Relaxed point defects in Zr2Re7N14 (Cmcm)

Each is one defect in a periodic cell, named by the atoms that it adds and removes. Nearby atoms may have rearranged, and its site needn't be the most stable one. Unless it was free, the lattice is the bulk crystal's, which may come from another functional.

One N vacancy (N55Re28Zr8, net moment 0.9 μB), relaxed in r2SCAN:
91
Lattice="0 9.7996 0 -9.8939 12.2495 0 0 0 10.9322" pbc="T T T"
Zr -2.724 4.891 0
Zr -2.703 9.83 0.018
Zr -7.191 12.275 0.02
N -1.403 4.027 1.449
N -2.83 6.503 1.459
N -7.058 8.952 1.461
N -4.208 8.994 1.473
N -1.407 8.984 1.481
N -8.488 11.43 1.479
N -5.689 11.441 1.473
N -2.837 11.416 1.465
N -7.062 13.866 1.463
N -4.214 13.889 1.463
N -8.489 16.278 1.45
N -5.677 16.341 1.463
N -9.892 18.773 1.485
Re 0 3.224 2.705
Re -4.263 5.717 2.711
Re -1.374 5.708 2.706
Re -2.821 8.134 2.719
Re 0 8.135 2.718
Re -5.625 8.166 2.714
Re -7.074 10.582 2.721
Re -4.271 10.621 2.725
Re -2.827 13.026 2.717
Re -5.628 13.071 2.723
Re -7.065 15.477 2.716
Re -8.516 17.957 2.708
Re -1.422 10.629 2.758
Re -8.473 13.075 2.758
N 0 1.618 3.918
N -9.893 18.762 3.933
N -1.43 4.061 3.966
N -2.831 6.501 3.958
N -7.059 8.949 3.961
N -1.401 8.921 3.979
N -4.214 8.987 3.969
N -8.496 11.368 3.98
N -5.686 11.437 3.973
N -2.873 11.44 3.994
N -7.023 13.892 3.992
N -4.214 13.897 3.964
N -8.459 16.31 3.967
N -5.672 16.345 3.96
Zr -2.724 4.897 5.436
Zr -2.709 9.809 5.42
Zr -7.186 12.26 5.417
Zr -7.167 17.147 5.44
N -4.215 5.713 6.937
N -1.417 5.737 6.941
N -5.677 8.162 6.939
N -2.834 8.2 6.938
N -4.212 10.605 6.936
N -1.415 10.634 6.938
N -7.058 10.65 6.936
N -8.479 13.085 6.939
N -5.683 13.056 6.935
N -2.836 13.095 6.935
N -7.057 15.545 6.936
N -8.477 17.986 6.94
N 0 3.271 6.954
N 0.001 8.167 6.958
Re -0.001 1.667 8.178
Re -1.38 4.078 8.182
Re -2.829 6.566 8.186
Re 0 6.566 8.185
Re -7.066 9.017 8.185
Re -4.261 8.986 8.186
Re -1.379 8.978 8.185
Re -8.514 11.428 8.184
Re -5.631 11.434 8.183
Re -2.83 11.461 8.182
Re -7.067 13.912 8.182
Re -4.266 13.885 8.182
Re -8.515 16.328 8.182
Re -5.63 16.335 8.185
N 0 3.267 9.408
N -4.214 5.709 9.432
N -1.416 5.734 9.427
N -5.68 8.161 9.434
N -2.832 8.202 9.432
N -4.212 10.609 9.431
N -1.41 10.639 9.426
N -7.058 10.652 9.43
N -8.484 13.089 9.426
N -5.682 13.058 9.428
N -2.836 13.093 9.427
N -7.059 15.542 9.429
N -8.478 17.984 9.428
N -9.893 20.418 9.413
Zr -7.169 17.145 10.929
